Relaxed crystal structures

RbLiNd2Mo4O16 (C2/c), relaxed in r2SCAN:
{"group": "C2/c", "cell": {"a": 5.321, "b": 13.01, "c": 19.634, "beta": 93.22}, "sites": [["Rb", "4e", 0, 0.0344, 0.25], ["Li", "4e", 0, 0.3153, 0.25], ["Nd", "8f", 0.0008, 0.1464, 0.4664], ["Mo", "8f", 0.0099, 0.2527, 0.6495], ["Mo", "8f", 0.0162, 0.4379, 0.093], ["O", "8f", 0.1059, 0.4075, 0.3296], ["O", "8f", 0.1312, 0.1375, 0.8296], ["O", "8f", 0.1496, 0.3343, 0.0431], ["O", "8f", 0.1688, 0.2391, 0.5693], ["O", "8f", 0.2227, 0.4567, 0.6024], ["O", "8f", 0.2294, 0.2871, 0.7146], ["O", "8f", 0.2454, 0.0197, 0.54], ["O", "8f", 0.2368, 0.3444, 0.865]]}

LiNdW2O8 (I-4), relaxed in r2SCAN:
{"group": "I-4", "cell": {"a": 5.26, "c": 11.281}, "sites": [["Li", "2b", 0, 0, 0.5], ["Nd", "2d", 0, 0.5, 0.75], ["W", "2a", 0, 0, 0], ["W", "2c", 0, 0.5, 0.25], ["O", "8g", 0.2376, 0.1535, 0.0878], ["O", "8g", 0.8472, 0.7423, 0.3357]]}

NdTaO4 (C2/c), relaxed in r2SCAN:
{"group": "I2/a", "cell": {"a": 5.519, "b": 11.303, "c": 5.135, "beta": 95.42}, "sites": [["Nd", "4e", 0.25, 0.1184, 0], ["Ta", "4e", 0.25, 0.6505, 0], ["O", "8f", 0.0144, 0.7183, 0.2138], ["O", "8f", 0.9001, 0.4559, 0.2398]]}

NdPaO4 (I41/amd), relaxed in r2SCAN:
{"group": "I4_1/amd", "origin": 2, "cell": {"a": 5.496, "c": 10.846}, "sites": [["Nd", "4a", 0, 0.75, 0.125], ["Pa", "4b", 0, 0.25, 0.375], ["O", "16f", 0.2699, 0, 0]]}

NdAsO4 (P21/c), relaxed in r2SCAN:
{"group": "P2_1/n", "cell": {"a": 6.929, "b": 7.128, "c": 6.691, "beta": 104.86}, "sites": [["Nd", "4e", 0.2812, 0.1519, 0.0963], ["As", "4e", 0.3026, 0.162, 0.6131], ["O", "4e", 0.2537, 0.9962, 0.4269], ["O", "4e", 0.3916, 0.3426, 0.4988], ["O", "4e", 0.481, 0.1065, 0.8292], ["O", "4e", 0.1155, 0.2122, 0.7223]]}

NdAsO4 (P21/c), relaxed in PBE0:
{"group": "P2_1/n", "cell": {"a": 6.93, "b": 7.126, "c": 6.703, "beta": 105.07}, "sites": [["Nd", "4e", 0.2816, 0.1508, 0.0937], ["As", "4e", 0.3028, 0.161, 0.6121], ["O", "4e", 0.2553, 0.9964, 0.426], ["O", "4e", 0.3922, 0.342, 0.5008], ["O", "4e", 0.4792, 0.1042, 0.8285], ["O", "4e", 0.1158, 0.2107, 0.7196]]}

NdTaO4 (P2/c), relaxed in r2SCAN:
{"group": "P2/a", "cell": {"a": 5.437, "b": 5.608, "c": 5.25, "beta": 96.72}, "sites": [["Nd", "2e", 0.25, 0.7644, 0], ["Ta", "2f", 0.25, 0.3126, 0.5], ["O", "4g", 0.4903, 0.4385, 0.2752], ["O", "4g", 0.1109, 0.0936, 0.2573]]}

NdGeSbO6 (P312), relaxed in r2SCAN:
{"group": "P312", "cell": {"a": 5.113, "c": 5.13}, "sites": [["Nd", "1a", 0, 0, 0], ["Ge", "1d", "1/3", "2/3", 0.5], ["Sb", "1f", "2/3", "1/3", 0.5], ["O", "6l", 0.3658, 0.9883, 0.2895]]}

NdGeTaO6 (P312), relaxed in r2SCAN:
{"group": "P312", "cell": {"a": 5.135, "c": 5.083}, "sites": [["Nd", "1a", 0, 0, 0], ["Ge", "1d", "1/3", "2/3", 0.5], ["Ta", "1f", "2/3", "1/3", 0.5], ["O", "6l", 0.3669, 0.9876, 0.2888]]}

KNdW2O8 (I-4), relaxed in r2SCAN:
{"group": "I-4", "cell": {"a": 5.409, "c": 11.803}, "sites": [["K", "2b", 0, 0, 0.5], ["Nd", "2d", 0, 0.5, 0.75], ["W", "2a", 0, 0, 0], ["W", "2c", 0, 0.5, 0.25], ["O", "8g", 0.2373, 0.1283, 0.0876], ["O", "8g", 0.8401, 0.7325, 0.3283]]}

NdSbSiO6 (P312), relaxed in r2SCAN:
{"group": "P312", "cell": {"a": 5.002, "c": 5.106}, "sites": [["Nd", "1a", 0, 0, 0], ["Si", "1d", "1/3", "2/3", 0.5], ["Sb", "1f", "2/3", "1/3", 0.5], ["O", "6l", 0.3615, 0.9739, 0.2958]]}
